Relaxed structures from a DFT study of an O vacancy in amorphous In-Zn oxide (In:Zn = 5:1)

They can include metastable forms and reference structures, such as a clean host or a free molecule. Learned potentials proposed many of the starting structures, and made any amorphous part.

A periodic cell (In60O101Zn12, charge +2), relaxed in HSE06:
173
Lattice="13.2354 0 0 0 13.2354 0 0 0 13.2354" pbc="T T T"
O 10.964 3.001 0.022
In 7.229 9.59 -0.001
O 3.405 4.283 0.183
Zn 0.066 6.386 0.329
In 6.776 6.154 0.372
O 0.73 11.602 0.524
In 7.446 13.105 0.529
O 8.296 1.781 0.624
In 12.882 3.029 0.83
O 4.776 6.887 0.788
O 9.056 8.634 0.919
O 11.213 10.507 0.865
O 5.415 12.63 0.903
O 6.649 4.098 1.089
O 0.163 0.996 1.248
O 11.217 6.275 1.177
In 11.172 8.484 1.277
In 4.364 8.872 1.262
O 1.588 6.404 1.432
O 2.372 9.51 1.386
In 12.051 12.376 1.393
O 3.46 1.966 1.491
Zn 4.874 3.41 1.49
Zn 2.38 4.711 1.831
O 6.298 9.52 1.914
O 10.524 0.074 2.377
In 7.827 2.896 2.387
In 1.648 11.234 2.414
O 7.844 12.191 2.396
O 0.963 3.566 2.499
O 6.948 6.634 2.507
In 4.568 0.511 2.556
O 11.483 3.494 2.734
In 8.119 8.343 2.667
In 1.672 1.518 2.775
In 1.472 7.841 2.834
O 2.685 12.876 2.806
O 4.104 4.635 2.871
In 10.505 5.427 2.915
O 12.53 8.276 3
O 6.001 2.025 3.076
In 4.98 6.429 3.152
O 3.678 8.017 3.216
O 8.723 4.509 3.349
O 13.026 11.858 3.264
In 10.77 1.725 3.528
In 6.495 11.071 3.459
O 9.553 7.215 3.781
In 9.447 12.248 3.803
O 8.714 1.714 3.9
O 13.024 1.564 3.99
O 1.492 9.699 3.974
O 10.398 10.428 4.037
In 12.459 10.036 4.183
O 7.73 9.515 4.313
O 5.386 12.758 4.274
O 3.032 1.953 4.367
Zn 3.936 3.561 4.438
In 12.921 3.625 4.389
In 7.936 5.964 4.617
O 1.268 6.691 4.633
In 6.946 0.95 4.731
O 5.09 10.08 4.679
O 11.562 5.288 4.761
In 3.229 9.193 4.974
O 5.948 6.583 5.067
In 12.811 13.069 5.111
O 10.758 0.239 5.18
In 12.548 7.015 5.202
O 7.914 12.339 5.281
In 9.576 9.095 5.415
O 3.65 4.892 5.736
In 6.311 8.597 5.745
O 11.669 8.721 5.815
O 13.006 11.117 5.948
Zn 4.884 11.608 5.944
Zn 2.246 1.93 6.111
O 8.285 7.656 6.146
O 11.337 2.958 6.185
O 0.887 3.544 6.171
O 1.216 0.329 6.256
O 6.418 2.249 6.283
Zn 10.226 4.513 6.348
In 1.762 5.508 6.341
O 8.249 4.862 6.368
O 4.105 8.074 6.499
O 3.137 10.667 6.562
In 10.257 1.255 6.962
In 4.758 6.085 6.988
O 0.005 6.36 7.077
O 6.649 10.033 7.113
In 1.531 11.802 7.149
O 9.823 10.3 7.269
In 7.954 11.632 7.317
In 11.958 10.048 7.475
O 5.544 12.54 7.508
In 5.23 1.311 7.661
O 3.334 2.022 7.742
In 12.835 2.84 7.826
In 7.249 3.568 7.765
O 12.079 0.882 7.942
O 10.291 5.693 7.937
In 8.369 6.61 7.905
O 8.9 0.092 7.987
Zn 3.657 9.251 7.979
O 9.232 2.816 8.194
O 2.794 5.788 8.163
O 6.217 7.106 8.155
O 5.263 4.452 8.395
O 0.017 11.285 8.549
In 12.046 6.362 8.743
O 11.505 8.562 8.935
Zn 6.701 9.139 8.882
In 3.251 3.827 9.039
O 2.744 12.303 8.955
Zn 4.727 11.754 9.124
O 6.572 1.887 9.183
O 1.221 2.768 9.219
O 7.871 5.057 9.281
O 2.295 9.006 9.334
O 12.119 4.149 9.382
In 9.662 9.743 9.419
O 4.933 9.831 9.398
O 7.831 10.833 9.407
O 8.388 8.039 9.485
In 8.623 1.32 9.686
In 9.893 4.252 9.677
In 11.873 13.003 9.729
In 2.22 0.949 9.769
In 5.992 5.845 9.915
In 2.132 6.954 9.88
In 1.421 10.94 10.078
O 10.668 11.396 10.241
O 0.095 6.794 10.289
O 10.627 1.282 10.378
O 3.729 2.246 10.412
O 4.331 6.987 10.514
O 0.561 13.098 10.607
O 2.367 4.966 10.748
Zn 5.55 1.305 10.783
O 5.453 12.536 10.786
In 0.489 3.971 10.921
O 10.523 5.974 10.868
Zn 7.409 11.962 10.857
In 12.183 8.399 11.017
In 3.998 9.036 11.089
O 8.836 3.089 11.167
O 0.004 10.114 11.294
O 8.044 0.433 11.538
In 8.912 7.256 11.452
O 10.188 8.976 11.499
O 2.771 10.719 11.69
O 5.916 5.086 11.836
O 2.477 7.853 12.074
O 2.895 0.308 12.152
O 7.063 7.818 12.219
O 1.06 2.434 12.317
In 10.376 11.073 12.298
In 9.967 1.429 12.382
In 7.169 3.366 12.385
In 3.695 6.002 12.355
O 5.534 2.088 12.521
In 4.282 12.01 12.478
In 3.332 2.363 12.572
O 8.173 11.3 12.647
In 0.866 0.223 12.652
O 12.849 4.763 12.678
O 5.084 9.924 12.735
O 11.226 12.982 12.74
In 10.645 4.98 12.772
O 8.654 5.589 12.829
In 1.235 9.567 12.863
O 12.772 8.17 13.1

A periodic cell (In60O101Zn12, charge +2), relaxed in r2SCAN:
173
Lattice="13.2354 0 0 0 13.2354 0 0 0 13.2354" pbc="T T T"
O 10.975 3.004 0.025
O 3.457 4.261 0.171
Zn 0.083 6.386 0.277
In 6.763 6.149 0.379
O 0.727 11.591 0.53
In 7.407 13.148 0.483
O 8.325 1.805 0.597
In 12.908 3.039 0.805
O 4.764 6.878 0.803
O 9.034 8.603 0.851
O 11.197 10.527 0.911
O 5.4 12.592 0.936
O 6.669 4.096 1.101
O 11.234 6.288 1.135
O 0.186 0.998 1.26
O 1.65 6.404 1.322
In 11.151 8.482 1.271
In 4.361 8.867 1.281
O 2.362 9.482 1.4
In 12.053 12.413 1.427
O 3.474 1.931 1.49
Zn 4.92 3.352 1.494
Zn 2.44 4.723 1.79
O 6.306 9.527 1.897
O 10.583 0.23 2.383
In 7.883 2.878 2.382
O 1.048 3.567 2.426
In 1.653 11.209 2.416
O 7.863 12.255 2.362
O 6.954 6.636 2.528
In 4.571 0.498 2.595
In 8.117 8.371 2.635
O 11.578 3.57 2.693
In 1.683 1.502 2.78
O 4.134 4.593 2.85
In 1.445 7.744 2.827
In 10.51 5.444 2.877
O 2.692 12.843 2.879
O 6.041 2.008 3.048
O 12.506 8.237 3.026
In 4.975 6.401 3.183
O 3.622 7.961 3.252
O 13.059 11.894 3.284
O 8.753 4.5 3.354
In 6.517 11.115 3.426
In 10.863 1.845 3.651
O 9.582 7.254 3.73
In 9.473 12.355 3.765
O 8.767 1.722 3.944
O 13.091 1.669 4.045
O 1.439 9.6 3.991
O 10.397 10.49 3.982
In 12.451 10.066 4.174
In 13.097 3.841 4.259
O 7.73 9.55 4.29
O 5.4 12.77 4.316
O 3.079 1.942 4.37
Zn 3.915 3.58 4.449
O 1.006 6.191 4.366
In 7.958 5.989 4.593
O 5.095 10.089 4.622
In 6.96 0.978 4.747
O 11.461 5.27 4.795
In 3.234 9.246 4.957
O 5.957 6.591 5.083
In 12.448 7.029 5.105
In 12.851 13.126 5.14
O 10.791 0.22 5.185
O 7.932 12.355 5.267
In 9.563 9.181 5.392
O 3.643 5.006 5.639
In 6.312 8.608 5.716
O 11.646 8.762 5.788
O 13.052 11.137 5.946
Zn 4.949 11.587 5.965
Zn 2.265 1.971 6.105
O 11.281 2.922 6.129
O 8.301 7.693 6.112
O 0.896 3.571 6.165
O 1.242 0.383 6.312
O 6.402 2.292 6.278
Zn 10.21 4.504 6.295
In 1.742 5.537 6.308
O 8.239 4.891 6.361
O 4.069 8.09 6.489
O 3.176 10.704 6.552
In 10.221 1.256 6.942
In 4.758 6.11 6.986
O 0.074 6.584 6.996
O 6.583 10.072 7.081
In 1.555 11.822 7.161
O 9.814 10.342 7.259
In 7.926 11.66 7.313
In 11.968 10.066 7.459
O 5.596 12.55 7.528
In 5.239 1.323 7.672
O 3.345 2.057 7.734
In 12.835 2.815 7.761
In 7.246 3.602 7.768
O 12.073 0.861 7.888
O 10.314 5.714 7.881
In 8.389 6.64 7.877
O 8.884 0.108 8.004
Zn 3.658 9.275 7.969
O 2.784 5.79 8.137
O 6.224 7.157 8.14
O 9.229 2.842 8.186
O 5.273 4.49 8.388
O 13.232 11.327 8.555
In 12.082 6.405 8.652
O 11.504 8.574 8.914
Zn 6.685 9.144 8.857
In 3.264 3.843 9.043
O 2.773 12.303 8.958
Zn 4.747 11.769 9.134
O 6.579 1.922 9.199
O 1.22 2.764 9.2
O 12.137 4.181 9.302
O 7.895 5.1 9.284
O 2.28 9.037 9.31
O 4.931 9.847 9.388
In 9.655 9.762 9.408
O 7.799 10.834 9.388
O 8.385 8.059 9.472
In 9.927 4.287 9.644
In 8.639 1.358 9.693
In 11.879 12.997 9.688
In 2.234 0.955 9.776
In 6.021 5.893 9.928
In 2.135 6.972 9.855
In 1.403 10.952 10.084
O 10.625 11.43 10.234
O 0.097 6.769 10.257
O 10.664 1.303 10.366
O 3.763 2.256 10.415
O 4.327 7.002 10.491
O 0.565 13.089 10.585
O 2.378 4.974 10.744
Zn 5.571 1.314 10.789
Zn 7.439 11.974 10.839
O 5.471 12.545 10.799
In 0.48 3.983 10.876
O 10.545 6.018 10.855
In 12.17 8.365 11.006
In 3.995 9.047 11.083
O 8.875 3.112 11.155
O 13.193 10.121 11.289
In 8.903 7.265 11.45
O 8.059 0.443 11.538
O 10.187 8.99 11.498
O 2.752 10.721 11.698
O 5.9 5.074 11.832
O 2.454 7.857 12.047
O 2.874 0.305 12.123
O 7.018 7.803 12.176
O 1.053 2.434 12.293
In 3.68 6.002 12.347
In 10.41 11.073 12.299
In 10.005 1.42 12.383
In 7.197 3.374 12.384
In 4.27 12.015 12.486
In 0.821 0.219 12.634
O 5.576 2.036 12.559
In 3.339 2.347 12.573
O 12.849 4.775 12.635
O 8.185 11.312 12.628
In 10.643 4.975 12.743
O 5.072 9.926 12.734
O 11.313 12.987 12.721
O 8.639 5.571 12.815
In 1.217 9.573 12.861
O 12.77 8.175 13.102
In 7.215 9.597 13.185

A periodic cell (In60O101Zn12, charge +2), relaxed in HSE06:
173
Lattice="13.2354 0 0 0 13.2354 0 0 0 13.2354" pbc="T T T"
O 10.97 3.013 0.007
O 3.411 4.295 0.171
Zn 0.07 6.398 0.32
In 6.783 6.166 0.359
O 0.736 11.614 0.512
In 7.455 13.116 0.517
O 8.303 1.793 0.612
In 12.887 3.041 0.818
O 4.782 6.898 0.775
O 9.063 8.646 0.906
O 11.219 10.521 0.852
O 5.423 12.642 0.891
O 6.655 4.109 1.077
O 0.169 1.008 1.235
O 11.224 6.288 1.164
In 4.371 8.884 1.248
In 11.178 8.497 1.264
O 1.595 6.417 1.418
O 2.379 9.523 1.373
In 12.057 12.388 1.38
O 3.468 1.978 1.48
Zn 4.879 3.425 1.477
Zn 2.385 4.724 1.82
O 6.305 9.53 1.901
O 10.53 0.085 2.364
In 7.833 2.908 2.375
In 1.654 11.246 2.402
O 7.851 12.202 2.384
In 4.576 0.523 2.542
O 0.969 3.578 2.487
O 6.955 6.645 2.495
O 11.489 3.505 2.72
In 8.126 8.354 2.654
In 1.679 1.53 2.763
In 1.479 7.854 2.821
O 2.692 12.888 2.792
O 4.109 4.648 2.86
In 10.512 5.439 2.902
O 12.538 8.289 2.986
O 6.007 2.037 3.066
In 4.986 6.442 3.138
O 3.684 8.029 3.202
O 8.731 4.52 3.336
O 13.032 11.87 3.252
In 6.502 11.082 3.446
In 10.776 1.736 3.515
O 9.56 7.227 3.77
In 9.453 12.259 3.792
O 8.72 1.725 3.888
O 13.031 1.576 3.978
O 1.499 9.712 3.962
O 10.405 10.44 4.025
In 12.466 10.048 4.17
O 7.737 9.526 4.3
O 5.392 12.769 4.261
O 3.037 1.966 4.357
Zn 3.945 3.573 4.426
In 12.929 3.638 4.373
In 7.941 5.975 4.603
O 1.275 6.701 4.619
In 6.952 0.962 4.72
O 11.572 5.299 4.745
O 5.097 10.09 4.666
In 3.236 9.204 4.961
O 5.952 6.595 5.055
In 12.817 13.081 5.098
O 10.764 0.251 5.168
In 12.557 7.026 5.19
O 7.919 12.351 5.268
In 9.583 9.104 5.4
O 3.656 4.898 5.73
In 6.318 8.609 5.732
O 11.677 8.732 5.801
O 13.012 11.129 5.936
Zn 4.891 11.619 5.93
Zn 2.25 1.944 6.1
O 8.29 7.668 6.134
O 1.223 0.339 6.244
O 11.34 2.97 6.173
O 0.892 3.556 6.157
O 6.422 2.262 6.27
Zn 10.228 4.522 6.338
In 1.768 5.521 6.329
O 8.252 4.874 6.356
O 4.109 8.085 6.487
O 3.144 10.678 6.549
In 10.261 1.267 6.949
In 4.764 6.096 6.975
O 0.011 6.37 7.065
O 6.65 10.046 7.101
In 1.537 11.811 7.135
O 9.828 10.309 7.255
In 7.961 11.641 7.303
In 11.963 10.058 7.461
O 5.55 12.553 7.496
In 5.235 1.323 7.649
O 3.337 2.029 7.733
In 12.839 2.853 7.812
In 7.253 3.58 7.753
O 12.086 0.893 7.928
O 10.296 5.705 7.924
In 8.374 6.622 7.892
O 8.905 0.103 7.974
Zn 3.664 9.263 7.966
O 6.221 7.118 8.143
O 9.236 2.827 8.181
O 2.8 5.801 8.151
O 5.267 4.463 8.384
O 0.023 11.296 8.536
In 12.051 6.374 8.731
O 11.512 8.574 8.923
Zn 6.707 9.152 8.87
O 2.749 12.313 8.941
In 3.257 3.84 9.028
Zn 4.734 11.765 9.111
O 6.577 1.899 9.171
O 1.225 2.783 9.205
O 7.876 5.069 9.269
O 2.301 9.019 9.321
O 12.124 4.16 9.37
O 4.939 9.843 9.386
In 9.668 9.754 9.406
O 7.838 10.845 9.394
O 8.394 8.051 9.472
In 2.226 0.963 9.746
In 8.628 1.332 9.673
In 9.897 4.265 9.665
In 11.879 13.015 9.716
In 5.997 5.857 9.904
In 2.137 6.967 9.868
In 1.427 10.952 10.065
O 10.675 11.408 10.227
O 0.1 6.805 10.277
O 10.633 1.294 10.364
O 3.732 2.257 10.4
O 4.337 6.998 10.503
O 0.569 13.112 10.592
O 2.373 4.978 10.737
Zn 5.554 1.316 10.77
Zn 7.417 11.973 10.845
O 5.46 12.548 10.774
In 0.493 3.985 10.909
O 10.529 5.986 10.854
In 12.19 8.41 11.004
In 4.004 9.049 11.077
O 8.841 3.101 11.154
O 0.01 10.127 11.281
In 8.918 7.269 11.439
O 8.051 0.444 11.525
O 10.195 8.988 11.486
O 2.776 10.731 11.677
O 5.921 5.097 11.824
O 2.902 0.319 12.146
O 2.482 7.866 12.062
O 7.068 7.83 12.206
O 1.065 2.446 12.304
In 3.701 6.014 12.344
In 10.384 11.085 12.284
In 9.973 1.441 12.367
In 7.174 3.377 12.373
O 5.539 2.1 12.507
In 4.289 12.022 12.466
In 0.872 0.235 12.638
In 3.337 2.374 12.56
O 8.18 11.311 12.635
O 12.854 4.775 12.666
O 5.09 9.936 12.722
O 11.234 12.995 12.726
In 10.651 4.992 12.759
O 8.661 5.602 12.817
In 1.24 9.579 12.85
O 12.779 8.183 13.088
In 7.236 9.601 13.221

A periodic cell (In60O101Zn12, charge +2), relaxed in r2SCAN:
173
Lattice="13.2354 0 0 0 13.2354 0 0 0 13.2354" pbc="T T T"
O 10.968 3.013 0.051
O 3.347 4.308 0.183
In 6.805 6.179 0.39
Zn 0.051 6.393 0.354
O 0.723 11.66 0.547
In 7.442 13.145 0.526
O 8.278 1.842 0.65
In 12.904 3.078 0.832
O 4.827 6.808 0.847
O 9.032 8.601 0.85
O 11.212 10.528 0.883
O 5.405 12.669 1
O 6.625 4.124 1.105
In 4.213 8.796 1.059
O 11.223 6.3 1.155
O 0.159 1.04 1.264
In 11.161 8.501 1.28
Zn 4.822 3.504 1.42
O 1.6 6.419 1.401
In 12.051 12.411 1.419
O 3.474 1.998 1.485
O 2.295 9.58 1.474
O 6.224 9.454 1.849
Zn 2.39 4.759 1.907
O 10.469 0.112 2.321
In 7.778 2.95 2.435
O 7.836 12.184 2.376
O 0.965 3.61 2.514
O 7.003 6.625 2.546
In 1.633 11.288 2.48
In 8.101 8.399 2.634
In 4.54 0.611 2.672
O 11.491 3.551 2.723
In 1.667 1.566 2.794
In 1.459 7.87 2.808
O 4.105 4.647 2.884
In 10.519 5.484 2.922
O 2.675 12.922 2.866
O 12.52 8.278 3.009
In 4.979 6.464 3.113
O 3.642 8.031 3.184
O 5.908 2.228 3.316
In 6.377 11.067 3.296
O 13.007 11.915 3.298
O 8.764 4.518 3.397
In 10.765 1.761 3.485
O 9.572 7.294 3.76
In 9.417 12.275 3.797
O 8.692 1.714 3.879
O 13.015 1.601 3.991
O 1.441 9.697 4.046
O 10.403 10.459 4.006
In 12.461 10.068 4.195
O 3.13 1.963 4.325
O 7.713 9.599 4.271
O 5.43 12.772 4.29
Zn 4.35 3.426 4.391
In 12.916 3.674 4.388
O 1.262 6.556 4.518
In 7.938 6.01 4.6
O 5.07 10.103 4.646
In 6.964 0.969 4.811
O 11.54 5.336 4.795
In 3.225 9.199 4.963
O 10.745 0.279 5.145
O 5.938 6.623 5.056
In 12.602 7.041 5.208
In 12.808 13.139 5.173
In 9.582 9.12 5.375
O 7.977 12.421 5.355
O 3.79 4.727 5.721
In 6.314 8.641 5.702
O 11.684 8.74 5.822
O 13.012 11.166 5.965
Zn 4.985 11.566 5.989
Zn 2.34 1.969 6.055
O 0.926 3.523 6.143
O 8.273 7.703 6.125
O 11.346 3.002 6.162
In 1.87 5.44 6.206
O 1.27 0.386 6.259
O 6.407 2.312 6.317
Zn 10.228 4.557 6.321
O 8.247 4.913 6.378
O 4.074 8.059 6.502
O 3.179 10.676 6.575
In 10.236 1.298 6.926
In 4.818 6.063 6.934
O 0.153 6.407 7.066
O 6.595 10.088 7.087
In 1.57 11.835 7.137
O 9.82 10.313 7.264
In 7.966 11.665 7.343
In 11.968 10.077 7.478
O 5.611 12.562 7.535
In 5.253 1.329 7.707
O 3.337 2.005 7.752
In 12.869 2.847 7.794
In 7.263 3.616 7.803
O 12.095 0.882 7.86
O 10.326 5.743 7.907
In 8.388 6.651 7.893
O 8.961 0.106 8.035
Zn 3.676 9.272 7.972
O 2.849 5.734 8.059
O 9.252 2.858 8.185
O 6.222 7.146 8.156
O 5.305 4.478 8.425
O 0.026 11.33 8.553
In 12.111 6.395 8.689
O 11.54 8.568 8.933
Zn 6.702 9.162 8.857
In 3.29 3.823 9.019
O 2.783 12.308 8.955
Zn 4.758 11.791 9.147
O 6.61 1.92 9.22
O 1.237 2.791 9.214
O 12.143 4.193 9.344
O 7.909 5.12 9.318
O 2.324 9.009 9.382
In 9.674 9.766 9.417
O 4.948 9.868 9.374
O 7.819 10.854 9.41
O 8.389 8.079 9.474
In 8.666 1.36 9.702
In 9.935 4.301 9.666
In 2.17 6.91 9.668
In 11.883 13.025 9.672
In 2.247 0.965 9.758
In 5.999 5.915 9.935
In 1.41 10.993 10.097
O 10.66 11.436 10.224
O 0.173 6.798 10.274
O 10.689 1.335 10.374
O 3.767 2.269 10.414
O 4.25 7.022 10.475
O 0.568 13.121 10.58
O 2.389 5.006 10.715
Zn 5.575 1.344 10.803
O 5.479 12.58 10.811
In 0.498 4.016 10.899
O 10.569 6.041 10.875
Zn 7.435 11.995 10.863
In 12.2 8.374 11.023
In 3.99 9.097 11.062
O 8.881 3.119 11.168
O 13.223 10.13 11.301
In 8.913 7.281 11.446
O 10.203 9.002 11.495
O 8.091 0.459 11.568
O 2.75 10.778 11.709
O 5.876 5.107 11.839
O 2.872 0.338 12.133
O 7.022 7.814 12.162
O 1.048 2.466 12.303
In 10.407 11.092 12.29
In 10.001 1.437 12.395
In 7.2 3.394 12.397
In 3.706 6.021 12.354
O 2.821 8.053 12.51
In 4.285 12.071 12.521
In 0.812 0.264 12.637
O 5.552 2.101 12.551
In 3.319 2.38 12.569
O 8.193 11.321 12.64
O 12.843 4.797 12.657
O 5.113 10.02 12.684
O 11.309 13.005 12.716
In 10.643 4.984 12.761
O 8.634 5.558 12.794
In 1.215 9.66 12.911
O 12.802 8.186 13.106
In 7.2 9.608 13.187

A periodic cell (In60O101Zn12, charge +2), relaxed in HSE06:
173
Lattice="13.2354 0 0 0 13.2354 0 0 0 13.2354" pbc="T T T"
O 10.96 3.032 0.039
O 3.354 4.327 0.158
In 6.828 6.189 0.385
Zn 0.05 6.398 0.368
O 0.727 11.664 0.54
In 7.47 13.117 0.547
O 8.269 1.813 0.654
In 12.89 3.064 0.818
O 4.85 6.821 0.835
O 11.231 10.53 0.847
O 9.058 8.65 0.903
O 5.428 12.697 0.954
O 6.644 4.127 1.079
In 4.216 8.795 1.055
O 0.157 1.039 1.238
O 11.221 6.301 1.177
In 11.184 8.514 1.266
Zn 4.83 3.524 1.414
In 12.048 12.407 1.392
O 3.478 2.021 1.475
O 1.563 6.426 1.465
O 2.308 9.594 1.466
Zn 2.383 4.757 1.878
O 6.222 9.462 1.866
O 10.499 0.071 2.374
In 7.774 2.948 2.418
O 7.849 12.152 2.389
O 0.947 3.601 2.491
O 7.002 6.633 2.533
In 1.637 11.295 2.47
In 4.553 0.607 2.617
O 11.465 3.524 2.747
In 8.114 8.382 2.653
In 1.672 1.573 2.771
In 1.455 7.894 2.837
O 2.681 12.937 2.799
O 4.111 4.676 2.866
In 10.516 5.47 2.933
O 12.535 8.328 2.974
In 4.99 6.484 3.103
O 3.651 8.039 3.176
O 5.914 2.203 3.268
In 6.4 11.047 3.326
O 13.008 11.891 3.273
O 8.745 4.526 3.373
In 10.744 1.741 3.492
O 9.56 7.262 3.785
In 9.423 12.254 3.818
O 8.681 1.713 3.855
O 13.02 1.586 3.971
O 1.474 9.73 4.038
O 10.408 10.453 4.054
In 12.466 10.056 4.193
O 5.433 12.771 4.246
O 3.092 1.973 4.32
O 7.722 9.574 4.281
Zn 4.264 3.455 4.369
In 12.9 3.636 4.386
In 7.938 5.999 4.605
O 1.289 6.699 4.631
O 5.083 10.101 4.668
In 6.96 0.967 4.778
O 11.576 5.327 4.778
O 5.952 6.632 5.045
In 3.238 9.19 4.962
In 12.807 13.11 5.115
O 10.755 0.297 5.17
In 12.6 7.015 5.29
In 9.588 9.102 5.395
O 7.974 12.426 5.352
O 3.764 4.772 5.706
In 6.326 8.642 5.72
O 11.692 8.727 5.826
O 12.988 11.161 5.952
Zn 4.945 11.596 5.959
Zn 2.299 1.947 6.051
O 0.906 3.531 6.135
O 8.281 7.696 6.142
O 1.243 0.351 6.231
O 11.35 2.996 6.203
In 1.852 5.44 6.23
O 6.427 2.287 6.306
Zn 10.229 4.545 6.352
O 8.251 4.904 6.373
O 4.104 8.07 6.496
O 3.16 10.669 6.571
In 4.811 6.071 6.921
In 10.271 1.281 6.968
O 0.111 6.324 7.119
O 6.65 10.079 7.096
In 1.552 11.82 7.122
O 9.837 10.307 7.272
In 7.992 11.66 7.335
In 11.971 10.074 7.476
O 5.563 12.57 7.512
In 5.245 1.335 7.679
O 3.34 2.019 7.726
In 12.858 2.871 7.814
In 7.264 3.601 7.784
O 12.099 0.909 7.945
O 10.315 5.737 7.931
In 8.381 6.641 7.9
O 8.957 0.107 8.035
Zn 3.678 9.269 7.971
O 2.848 5.739 8.062
O 6.22 7.123 8.15
O 9.244 2.849 8.199
O 5.291 4.467 8.399
O 0.064 11.28 8.537
In 12.082 6.377 8.749
O 11.539 8.575 8.938
Zn 6.721 9.178 8.865
O 2.757 12.325 8.946
In 3.28 3.816 9.007
Zn 4.738 11.79 9.127
O 6.592 1.911 9.195
O 1.232 2.795 9.204
O 7.889 5.101 9.293
O 12.135 4.182 9.382
O 2.346 8.987 9.393
In 9.687 9.766 9.42
O 4.953 9.866 9.377
O 7.852 10.861 9.411
O 8.398 8.075 9.473
In 2.219 0.971 9.738
In 8.64 1.353 9.702
In 9.908 4.287 9.678
In 2.167 6.9 9.676
In 11.869 13.053 9.741
In 5.982 5.887 9.901
In 1.431 10.991 10.088
O 10.7 11.418 10.239
O 0.172 6.836 10.276
O 10.645 1.338 10.398
O 3.731 2.256 10.396
O 4.255 7.013 10.478
O 0.567 13.127 10.604
O 2.379 5.002 10.697
Zn 5.555 1.332 10.785
O 5.466 12.572 10.792
In 0.508 4.006 10.912
O 10.55 6.011 10.866
Zn 7.413 11.989 10.864
In 12.218 8.42 11.016
In 3.995 9.092 11.06
O 8.842 3.124 11.173
O 0.041 10.129 11.303
In 8.924 7.29 11.438
O 10.213 8.998 11.49
O 8.063 0.458 11.554
O 2.77 10.778 11.695
O 5.903 5.138 11.822
O 2.908 0.339 12.164
O 7.065 7.837 12.199
O 1.065 2.465 12.299
In 3.747 6.031 12.346
In 10.369 11.099 12.297
In 9.961 1.462 12.402
In 7.171 3.403 12.377
O 5.525 2.151 12.503
O 2.843 8.051 12.515
In 4.305 12.059 12.506
In 3.325 2.393 12.557
O 8.175 11.315 12.647
In 0.88 0.258 12.654
O 12.852 4.793 12.666
O 5.117 10.011 12.69
O 11.205 13.009 12.745
In 10.655 5.006 12.77
O 8.665 5.608 12.805
In 1.238 9.659 12.912
O 12.809 8.189 13.089
In 7.202 9.611 13.227
